Relaxed structures from a DFT study of HCO adsorbed on Co/Si-terminated CoSi(100) precovered with 13.7 Si per nm²

They can include metastable forms and reference structures, such as a clean host or a free molecule. Learned potentials proposed many of the starting structures, and made any amorphous part.

A slab (CCo48HOSi64), relaxed in rev-vdW-DF2 with the first 48 atoms held:
115
Lattice="12.4992 0 0 -3.1248 9.3744 0 0 0 25" pbc="T T F"
Co 0 2.219 6
Co 6.25 2.219 6
Co 3.125 5.344 6
Co 9.374 5.344 6
Co 0 8.469 6
Co 6.25 8.469 6
Si 0.983 0 6.055
Si 7.232 0 6.055
Si 4.107 3.125 6.055
Si 10.357 3.125 6.055
Si 0.983 6.25 6.055
Si 7.232 6.25 6.055
Si 4.687 0.58 6.874
Si 10.937 0.58 6.874
Co 2.468 1.562 6.929
Co 8.718 1.562 6.929
Si 1.562 3.704 6.874
Si 7.812 3.704 6.874
Co -0.657 4.687 6.929
Co 5.593 4.687 6.929
Si -1.562 6.829 6.874
Si 4.687 6.829 6.874
Co 2.468 7.812 6.929
Co 8.718 7.812 6.929
Co 4.687 2.468 8.21
Co 10.937 2.468 8.21
Co 1.562 5.593 8.21
Co 7.812 5.593 8.21
Co -1.562 8.718 8.21
Co 4.687 8.718 8.21
Si 0.58 1.562 8.264
Si 6.829 1.562 8.264
Si 3.704 4.687 8.264
Si 9.954 4.687 8.264
Si 0.58 7.812 8.264
Si 6.829 7.812 8.264
Co 5.344 0 9.139
Co 11.594 0 9.139
Si 3.125 0.983 9.084
Si 9.374 0.983 9.084
Co 2.219 3.125 9.139
Co 8.469 3.125 9.139
Si 0 4.107 9.084
Si 6.25 4.107 9.084
Co -0.906 6.25 9.139
Co 5.344 6.25 9.139
Si 3.125 7.232 9.084
Si 9.374 7.232 9.084
Co 0.011 2.216 10.409
Co 6.265 2.224 10.402
Co 3.121 5.329 10.438
Co 9.375 5.346 10.431
Co -0.012 8.452 10.437
Co 6.251 8.459 10.434
Si 0.984 0.005 10.519
Si 7.239 0.014 10.495
Si 4.115 3.13 10.469
Si 10.365 3.136 10.475
Si 0.981 6.228 10.48
Si 7.232 6.255 10.48
Si 4.685 0.588 11.25
Si 10.948 0.582 11.273
Si 1.556 3.668 11.301
Si 7.801 3.695 11.291
Si 4.682 6.846 11.294
Si -1.567 6.865 11.307
Co 2.499 7.806 11.293
Co 8.749 7.808 11.341
Co 2.44 1.557 11.375
Co 8.691 1.584 11.36
Co -0.652 4.705 11.358
Co 5.599 4.708 11.355
Co 4.71 2.456 12.567
Co 10.948 2.452 12.578
Co 7.807 5.512 12.647
Si 3.719 4.603 12.698
Si 9.984 4.644 12.721
Co 1.514 5.466 12.652
Si 0.632 7.735 12.674
Si 6.84 7.764 12.743
Co 4.711 8.746 12.702
Si 6.846 1.602 12.83
Co -1.523 8.761 12.828
Si 0.58 1.587 12.856
Si 9.45 0.947 13.436
Si 3.074 7.178 13.449
Co 2.231 9.296 13.408
Si 3.249 0.924 13.477
Co -0.931 6.253 13.505
Si 9.335 7.145 13.493
Co 8.462 9.268 13.488
Si -0.039 4.024 13.616
Si 6.171 4.043 13.567
Co 5.272 6.287 13.558
Co 2.245 3.054 13.728
Co 8.45 3.155 13.691
Si 2.66 5.24 14.835
Si 8.287 5.243 14.906
Si -0.565 7.982 14.964
Si 6.707 0.037 15.21
Si 5.362 7.884 15.18
Si 0.175 0.155 15.43
Si 10.291 0.048 15.503
Si 9.705 2.359 15.548
Si 10.521 5.824 15.538
Si 3.437 2.252 15.646
Si 1.233 9.364 15.572
Si 7.412 2.256 15.684
Si 1.127 2.359 15.74
Si 6.102 5.718 15.82
Si 5.43 3.512 15.862
Si -0.852 3.724 15.868
C -1.662 7.49 16.467
O -2.775 8.364 16.655
H -1.082 7.384 17.398

A slab (CCo48HOSi64), relaxed in rev-vdW-DF2 with the first 48 atoms held:
115
Lattice="12.4992 0 0 -3.1248 9.3744 0 0 0 25" pbc="T T F"
Co 0 2.219 6
Co 6.25 2.219 6
Co 3.125 5.344 6
Co 9.374 5.344 6
Co 0 8.469 6
Co 6.25 8.469 6
Si 0.983 0 6.055
Si 7.232 0 6.055
Si 4.107 3.125 6.055
Si 10.357 3.125 6.055
Si 0.983 6.25 6.055
Si 7.232 6.25 6.055
Si 4.687 0.58 6.874
Si 10.937 0.58 6.874
Co 2.468 1.562 6.929
Co 8.718 1.562 6.929
Si 1.562 3.704 6.874
Si 7.812 3.704 6.874
Co -0.657 4.687 6.929
Co 5.593 4.687 6.929
Si -1.562 6.829 6.874
Si 4.687 6.829 6.874
Co 2.468 7.812 6.929
Co 8.718 7.812 6.929
Co 4.687 2.468 8.21
Co 10.937 2.468 8.21
Co 1.562 5.593 8.21
Co 7.812 5.593 8.21
Co -1.562 8.718 8.21
Co 4.687 8.718 8.21
Si 0.58 1.562 8.264
Si 6.829 1.562 8.264
Si 3.704 4.687 8.264
Si 9.954 4.687 8.264
Si 0.58 7.812 8.264
Si 6.829 7.812 8.264
Co 5.344 0 9.139
Co 11.594 0 9.139
Si 3.125 0.983 9.084
Si 9.374 0.983 9.084
Co 2.219 3.125 9.139
Co 8.469 3.125 9.139
Si 0 4.107 9.084
Si 6.25 4.107 9.084
Co -0.906 6.25 9.139
Co 5.344 6.25 9.139
Si 3.125 7.232 9.084
Si 9.374 7.232 9.084
Co -0.001 2.213 10.422
Co 6.259 2.212 10.415
Co 3.138 5.333 10.426
Co 9.374 5.347 10.432
Co -0.007 8.459 10.433
Co 6.25 8.463 10.429
Si 0.983 0.01 10.511
Si 7.233 0.002 10.496
Si 4.116 3.133 10.489
Si 10.36 3.128 10.482
Si 0.987 6.247 10.455
Si 7.231 6.248 10.482
Si 4.696 0.577 11.269
Si 10.933 0.6 11.279
Si 1.573 3.675 11.273
Si 7.802 3.688 11.298
Co -0.653 4.699 11.336
Si 4.688 6.832 11.291
Si -1.562 6.865 11.296
Co 2.495 7.783 11.32
Co 8.746 7.813 11.329
Co 2.448 1.562 11.379
Co 8.708 1.578 11.36
Co 5.61 4.691 11.351
Co 4.713 2.463 12.606
Co 1.564 5.5 12.58
Co 10.965 2.48 12.674
Si 9.988 4.71 12.691
Co 7.821 5.506 12.659
Si 0.62 7.749 12.709
Si 6.843 7.776 12.71
Co 4.692 8.713 12.674
Si 6.835 1.577 12.777
Si 3.748 4.668 12.781
Co -1.536 8.748 12.77
Si 0.607 1.59 12.852
Co 2.232 9.235 13.435
Si 3.251 0.901 13.459
Si 9.391 0.891 13.459
Si 0.018 4.052 13.492
Co -0.936 6.261 13.535
Co 5.335 6.29 13.534
Si 3.113 7.084 13.534
Si 9.305 7.163 13.493
Co 8.435 9.318 13.457
Si 6.179 4.056 13.595
Co 2.247 3.112 13.697
Co 8.502 3.148 13.718
Si 10.486 2.969 14.899
Si 1.949 5.236 14.886
Si 8.316 5.204 14.939
Si -0.85 8.008 15.072
Si 0.406 0.087 15.249
Si 5.41 7.85 15.196
Si 3.566 9.339 15.223
Si 7.302 9.359 15.526
Si 7.608 2.136 15.575
Si 3.511 2.28 15.569
Si -1.946 5.869 15.615
Si 1.143 9.326 15.555
Si 1.216 2.311 15.759
Si 6.087 5.63 15.773
Si 5.585 3.373 15.915
Si -0.127 4.303 15.946
C 10.087 1.731 16.384
O 8.752 1.953 16.823
H 10.757 1.887 17.245

A slab (CCo48HOSi64), relaxed in rev-vdW-DF2 with the first 48 atoms held:
115
Lattice="12.4992 0 0 -3.1248 9.3744 0 0 0 25" pbc="T T F"
Co 0 2.219 6
Co 6.25 2.219 6
Co 3.125 5.344 6
Co 9.374 5.344 6
Co 0 8.469 6
Co 6.25 8.469 6
Si 0.983 0 6.055
Si 7.232 0 6.055
Si 4.107 3.125 6.055
Si 10.357 3.125 6.055
Si 0.983 6.25 6.055
Si 7.232 6.25 6.055
Si 4.687 0.58 6.874
Si 10.937 0.58 6.874
Co 2.468 1.562 6.929
Co 8.718 1.562 6.929
Si 1.562 3.704 6.874
Si 7.812 3.704 6.874
Co -0.657 4.687 6.929
Co 5.593 4.687 6.929
Si -1.562 6.829 6.874
Si 4.687 6.829 6.874
Co 2.468 7.812 6.929
Co 8.718 7.812 6.929
Co 4.687 2.468 8.21
Co 10.937 2.468 8.21
Co 1.562 5.593 8.21
Co 7.812 5.593 8.21
Co -1.562 8.718 8.21
Co 4.687 8.718 8.21
Si 0.58 1.562 8.264
Si 6.829 1.562 8.264
Si 3.704 4.687 8.264
Si 9.954 4.687 8.264
Si 0.58 7.812 8.264
Si 6.829 7.812 8.264
Co 5.344 0 9.139
Co 11.594 0 9.139
Si 3.125 0.983 9.084
Si 9.374 0.983 9.084
Co 2.219 3.125 9.139
Co 8.469 3.125 9.139
Si 0 4.107 9.084
Si 6.25 4.107 9.084
Co -0.906 6.25 9.139
Co 5.344 6.25 9.139
Si 3.125 7.232 9.084
Si 9.374 7.232 9.084
Co 0.009 2.225 10.406
Co 6.272 2.218 10.412
Co 3.124 5.334 10.435
Co 9.377 5.336 10.428
Co -0.003 8.46 10.433
Co 6.244 8.459 10.429
Si 0.987 0.016 10.498
Si 7.24 0.014 10.509
Si 4.121 3.122 10.474
Si 10.357 3.142 10.489
Si 0.976 6.241 10.485
Si 7.235 6.232 10.485
Si 4.702 0.584 11.264
Si 10.938 0.587 11.267
Si 1.556 3.689 11.294
Si 7.814 3.689 11.314
Co 5.609 4.693 11.343
Si 4.682 6.846 11.29
Si -1.572 6.855 11.287
Co 2.494 7.805 11.309
Co 8.737 7.809 11.292
Co 2.453 1.573 11.355
Co 8.694 1.579 11.395
Co -0.674 4.707 11.364
Co 4.735 2.454 12.595
Co 10.958 2.456 12.583
Co 1.516 5.503 12.645
Si 3.743 4.617 12.682
Co 7.802 5.511 12.654
Si 6.861 7.75 12.714
Si 0.612 7.758 12.732
Co 4.733 8.739 12.73
Co -1.533 8.772 12.716
Si 0.587 1.605 12.833
Si 9.957 4.643 12.831
Si 6.86 1.581 12.855
Si 3.242 0.911 13.432
Si 9.334 7.113 13.407
Co 2.225 9.272 13.448
Co 8.479 9.252 13.431
Si 9.488 0.911 13.484
Co -0.978 6.304 13.505
Co 5.299 6.298 13.53
Si 3.09 7.176 13.456
Si -0.019 4.053 13.567
Si 6.221 4.057 13.574
Co 2.27 3.077 13.651
Co 8.504 3.076 13.823
Si 2.692 5.221 14.809
Si -0.854 7.945 15.12
Si 5.441 7.916 15.13
Si 0.467 0.127 15.197
Si 3.509 9.289 15.306
Si 8.472 4.831 15.484
Si 7.428 9.297 15.548
Si 3.451 2.242 15.578
Si 9.926 2.232 15.621
Si 6.196 5.67 15.639
Si -1.828 5.83 15.649
Si 1.109 9.306 15.55
Si 7.28 2.14 15.69
Si 1.18 2.38 15.684
Si -0.75 3.714 15.816
Si 5.391 3.503 15.886
C 8.617 2.62 16.963
O 8.556 4.053 17.032
H 8.676 2.174 17.965

A slab (CCo48HOSi64), relaxed in rev-vdW-DF2 with the first 48 atoms held:
115
Lattice="12.4992 0 0 -3.1248 9.3744 0 0 0 25" pbc="T T F"
Co 0 2.219 6
Co 6.25 2.219 6
Co 3.125 5.344 6
Co 9.374 5.344 6
Co 0 8.469 6
Co 6.25 8.469 6
Si 0.983 0 6.055
Si 7.232 0 6.055
Si 4.107 3.125 6.055
Si 10.357 3.125 6.055
Si 0.983 6.25 6.055
Si 7.232 6.25 6.055
Si 4.687 0.58 6.874
Si 10.937 0.58 6.874
Co 2.468 1.562 6.929
Co 8.718 1.562 6.929
Si 1.562 3.704 6.874
Si 7.812 3.704 6.874
Co -0.657 4.687 6.929
Co 5.593 4.687 6.929
Si -1.562 6.829 6.874
Si 4.687 6.829 6.874
Co 2.468 7.812 6.929
Co 8.718 7.812 6.929
Co 4.687 2.468 8.21
Co 10.937 2.468 8.21
Co 1.562 5.593 8.21
Co 7.812 5.593 8.21
Co -1.562 8.718 8.21
Co 4.687 8.718 8.21
Si 0.58 1.562 8.264
Si 6.829 1.562 8.264
Si 3.704 4.687 8.264
Si 9.954 4.687 8.264
Si 0.58 7.812 8.264
Si 6.829 7.812 8.264
Co 5.344 0 9.139
Co 11.594 0 9.139
Si 3.125 0.983 9.084
Si 9.374 0.983 9.084
Co 2.219 3.125 9.139
Co 8.469 3.125 9.139
Si 0 4.107 9.084
Si 6.25 4.107 9.084
Co -0.906 6.25 9.139
Co 5.344 6.25 9.139
Si 3.125 7.232 9.084
Si 9.374 7.232 9.084
Co 0.018 2.219 10.407
Co 6.257 2.206 10.407
Co 3.128 5.339 10.428
Co 9.373 5.341 10.429
Co 0.006 8.455 10.445
Co 6.248 8.464 10.431
Si 0.998 0.011 10.499
Si 7.229 0 10.52
Si 4.118 3.129 10.478
Si 10.36 3.133 10.462
Si 0.984 6.256 10.471
Si 7.232 6.254 10.467
Si 4.706 0.564 11.282
Si 10.949 0.582 11.26
Si 1.571 3.693 11.273
Si 7.795 3.679 11.288
Co 5.614 4.705 11.33
Si -1.561 6.849 11.317
Si 4.686 6.856 11.293
Co 8.756 7.805 11.318
Co 2.447 1.578 11.39
Co 8.69 1.573 11.372
Co -0.671 4.717 11.356
Co 2.505 7.772 11.368
Co 4.704 2.46 12.585
Co 10.95 2.452 12.559
Co 1.518 5.495 12.619
Co 7.793 5.513 12.639
Si 3.749 4.684 12.714
Si 9.954 4.65 12.7
Si 6.873 7.791 12.711
Co -1.515 8.734 12.726
Co 4.724 8.75 12.748
Si 0.597 1.588 12.822
Si 0.603 7.716 12.765
Si 6.834 1.579 12.856
Si 3.261 0.905 13.466
Si 9.482 0.932 13.451
Si -0.007 3.98 13.462
Co 5.35 6.312 13.496
Si 9.329 7.133 13.484
Co 2.232 9.227 13.462
Co 8.498 9.286 13.452
Si 6.152 4.051 13.559
Si 3.121 7.076 13.641
Co 8.456 3.128 13.68
Co 2.261 3.151 13.719
Co -0.995 6.223 13.653
Si 2.188 5.215 14.851
Si 8.213 5.187 14.888
Si 5.444 7.941 15.121
Si -0.914 8.109 15.065
Si 6.709 0.019 15.25
Si 0.384 0.268 15.292
Si 9.769 2.393 15.536
Si -1.151 4.224 15.543
Si 10.5 0.05 15.553
Si 3.516 2.211 15.635
Si 1.154 9.296 15.572
Si 7.459 2.248 15.689
Si 1.262 2.454 15.712
Si 6.032 5.705 15.731
Si 10.187 6.23 15.847
Si 5.463 3.483 15.874
O 1.316 5.14 16.296
C 0.473 3.999 16.564
H 0.338 3.902 17.653

A slab (CCo48HOSi64), relaxed in rev-vdW-DF2 with the first 48 atoms held:
115
Lattice="12.4992 0 0 -3.1248 9.3744 0 0 0 25" pbc="T T F"
Co 0 2.219 6
Co 6.25 2.219 6
Co 3.125 5.344 6
Co 9.374 5.344 6
Co 0 8.469 6
Co 6.25 8.469 6
Si 0.983 0 6.055
Si 7.232 0 6.055
Si 4.107 3.125 6.055
Si 10.357 3.125 6.055
Si 0.983 6.25 6.055
Si 7.232 6.25 6.055
Si 4.687 0.58 6.874
Si 10.937 0.58 6.874
Co 2.468 1.562 6.929
Co 8.718 1.562 6.929
Si 1.562 3.704 6.874
Si 7.812 3.704 6.874
Co -0.657 4.687 6.929
Co 5.593 4.687 6.929
Si -1.562 6.829 6.874
Si 4.687 6.829 6.874
Co 2.468 7.812 6.929
Co 8.718 7.812 6.929
Co 4.687 2.468 8.21
Co 10.937 2.468 8.21
Co 1.562 5.593 8.21
Co 7.812 5.593 8.21
Co -1.562 8.718 8.21
Co 4.687 8.718 8.21
Si 0.58 1.562 8.264
Si 6.829 1.562 8.264
Si 3.704 4.687 8.264
Si 9.954 4.687 8.264
Si 0.58 7.812 8.264
Si 6.829 7.812 8.264
Co 5.344 0 9.139
Co 11.594 0 9.139
Si 3.125 0.983 9.084
Si 9.374 0.983 9.084
Co 2.219 3.125 9.139
Co 8.469 3.125 9.139
Si 0 4.107 9.084
Si 6.25 4.107 9.084
Co -0.906 6.25 9.139
Co 5.344 6.25 9.139
Si 3.125 7.232 9.084
Si 9.374 7.232 9.084
Co 0.011 2.225 10.406
Co 6.265 2.209 10.41
Co 3.118 5.338 10.442
Co 9.373 5.336 10.432
Co 0.003 8.465 10.442
Co 6.245 8.452 10.418
Si 0.989 0.014 10.501
Si 7.236 0.008 10.497
Si 4.12 3.121 10.476
Si 10.363 3.138 10.477
Si 7.232 6.238 10.473
Si 0.98 6.252 10.498
Si 10.938 0.595 11.247
Si 4.713 0.572 11.29
Co 2.447 1.586 11.344
Si 1.552 3.703 11.297
Si 7.807 3.671 11.298
Co -0.647 4.705 11.349
Si 4.679 6.835 11.291
Si -1.568 6.857 11.291
Co 8.746 7.802 11.299
Co 8.698 1.57 11.355
Co 5.602 4.686 11.353
Co 2.481 7.819 11.354
Co 4.732 2.431 12.602
Co 10.953 2.472 12.584
Co 7.802 5.487 12.642
Si 3.736 4.619 12.694
Si 9.989 4.643 12.744
Co 1.518 5.51 12.677
Si 6.845 7.76 12.696
Co 4.728 8.727 12.673
Co -1.521 8.77 12.73
Si 0.583 1.615 12.827
Si 0.615 7.755 12.775
Si 6.858 1.552 12.861
Si 9.48 0.903 13.43
Si 3.2 0.95 13.4
Si 9.302 7.141 13.445
Co 8.467 9.281 13.383
Co -0.994 6.29 13.492
Co 5.308 6.28 13.542
Si 3.112 7.169 13.501
Si 6.199 4.028 13.573
Si -0.045 4.073 13.608
Co 2.243 9.245 13.638
Co 2.257 3.09 13.678
Co 8.489 3.094 13.692
Si 2.684 5.196 14.849
Si 8.356 5.209 14.902
Si -1.022 7.887 15.145
Si 5.521 7.878 15.149
Si 0.399 0.135 15.195
Si 3.726 9.356 15.357
Si 0.935 9.163 15.481
Si 7.416 9.312 15.508
Si 3.431 2.206 15.6
Si 9.796 2.23 15.572
Si -1.898 5.74 15.609
Si 7.503 2.233 15.657
Si 1.139 2.375 15.664
Si 6.126 5.646 15.756
Si 5.469 3.425 15.864
Si -0.833 3.651 15.871
C 1.807 9.01 17.111
O 3.105 9.086 17.052
H 1.379 8.909 18.12
